Relaxed surfaces of GaAlPAs (R3m)

Miller indices refer to the conventional cell with roughly a = 3.9 Å, c = 19.3 Å. A slab's termination, or an adsorbate's site, needn't be the most stable one. Unless it was free, the lattice is the bulk crystal's, which may come from another functional.

A (11-20) slab (7 Al, 7 As, 7 Ga and 7 P atoms), relaxed in r2SCAN:
28
Lattice="6.8205 0 0 2.2735 6.4334 0 0 0 25.7535" pbc="T T F"
As 4.465 0.806 6.666
P 2.237 4.029 6.876
Ga 8.829 6.277 7.366
Al 4.288 3.096 7.461
Ga 3.491 0.057 8.816
As 1.21 0.911 8.93
Al 1.21 3.367 8.897
P 5.76 4.116 8.976
Ga 0.056 0.036 10.915
As 4.592 0.895 10.868
Al 4.604 3.362 10.938
P 2.324 4.098 10.906
Ga 3.476 0.053 12.877
As 1.196 0.905 12.877
Al 1.201 3.363 12.877
P 5.753 4.115 12.877
Ga 0.056 0.036 14.838
Al 4.604 3.362 14.815
P 2.324 4.098 14.847
As 4.592 0.895 14.885
As 1.21 0.911 16.823
P 5.76 4.116 16.778
Ga 3.491 0.057 16.938
Al 1.21 3.367 16.857
Al 4.288 3.096 18.293
Ga 8.829 6.277 18.387
P 2.237 4.029 18.877
As 4.465 0.806 19.088

A (01-18) slab (7 Al, 7 As, 7 Ga and 7 P atoms), relaxed in r2SCAN with the first 12 atoms held:
28
Lattice="3.9378 0 0 0 11.1396 0 0 0 25.8386" pbc="T T F"
P 1.969 1.419 10.944
Ga 0 5.572 10.909
Al 0 0.06 10.99
As 1.969 6.996 10.954
Ga 1.969 2.788 12.879
As 0 4.212 12.923
P 0 9.775 12.914
Al 1.969 8.415 12.96
Ga 0 0.004 14.848
As 1.969 1.428 14.893
Al 0 5.631 14.93
P 1.969 6.991 14.883
As 1.969 1.669 6.755
P 1.969 7.008 6.892
Ga 0 0.46 7.404
Al 0 5.926 7.505
Ga 1.969 8.322 8.859
Al 1.969 2.794 8.962
P 0 4.142 9.015
As 0 9.769 8.968
P 0 4.192 16.828
Al 1.969 2.842 16.938
Ga 1.969 8.279 16.911
As 0 9.725 16.871
Al 0 0.485 18.363
Ga 0 5.901 18.41
P 1.969 1.586 18.934
As 1.969 7.093 19.095

A (10-11) slab (10 Al, 10 As, 10 Ga and 10 P atoms), relaxed in r2SCAN with the first 16 atoms held:
40
Lattice="6.8233 0 0 2.2726 7.5407 0 0 0 29.4623" pbc="T T F"
Al 4.642 0.657 11.99
Al 5.779 4.428 11.99
As 2.325 1.356 12.418
As 3.461 5.126 12.418
Ga 2.273 3.428 13.686
Ga 3.409 7.198 13.686
P 5.726 0.331 14.099
P 6.862 4.101 14.099
Al 5.779 2.371 15.348
Al 6.915 6.142 15.348
As 3.461 3.07 15.776
As 4.598 6.84 15.776
Ga 2.273 1.371 17.045
Ga 3.409 5.142 17.045
P 6.862 2.045 17.457
P 7.999 5.815 17.457
P 4.413 0.735 7.303
P 5.566 4.472 7.295
Ga 8.498 6.946 7.443
Ga 7.812 4.572 7.46
Al 4.728 2.69 8.573
Al 5.725 6.486 8.552
As 2.366 3.383 9.056
As 3.44 7.216 9.074
Ga 1.093 1.75 10.305
Ga 2.248 5.481 10.335
P 5.702 2.397 10.777
P 6.821 6.167 10.756
Al 5.794 0.318 18.638
Al 6.894 4.082 18.687
As 3.479 1.043 19.102
As 4.585 4.755 19.275
Ga 4.762 6.881 20.486
Ga 3.442 2.978 20.572
P 2.454 7.5 20.719
P 7.936 3.768 20.888
Al 6.436 2.047 21.589
Al 7.683 6.037 21.587
As 4.32 2.057 22.739
As 5.885 7.174 22.714

A (11-26) slab (7 Al, 7 As, 7 Ga and 7 P atoms), relaxed in r2SCAN with the first 12 atoms held:
28
Lattice="6.8205 0 0 2.2735 7.5429 0 0 0 24.4642" pbc="T T F"
Ga 2.274 5.487 10.329
Al 1.137 1.801 10.381
P 5.684 2.439 10.771
As 6.821 6.22 10.777
Ga 5.684 4.459 12.008
Al 4.547 0.773 12.06
P 2.274 1.411 12.45
As 3.41 5.192 12.456
Ga 2.274 3.432 13.687
Al 3.41 7.288 13.739
P 5.684 0.383 14.13
As 6.821 4.164 14.136
As 4.336 0.823 7.151
P 5.541 4.467 7.273
Ga 8.457 6.934 7.463
Al 7.783 4.519 7.6
Ga 5.657 6.501 8.485
Al 4.632 2.773 8.607
As 3.419 7.273 9.101
P 2.341 3.417 9.153
Ga 5.751 2.318 15.461
Al 6.979 6.277 15.45
P 4.687 6.875 15.762
As 3.368 3.111 15.95
Al 3.078 5.443 16.618
Ga 1.843 1.372 16.714
P 8.124 6.547 17.553
As 6.481 1.313 17.688
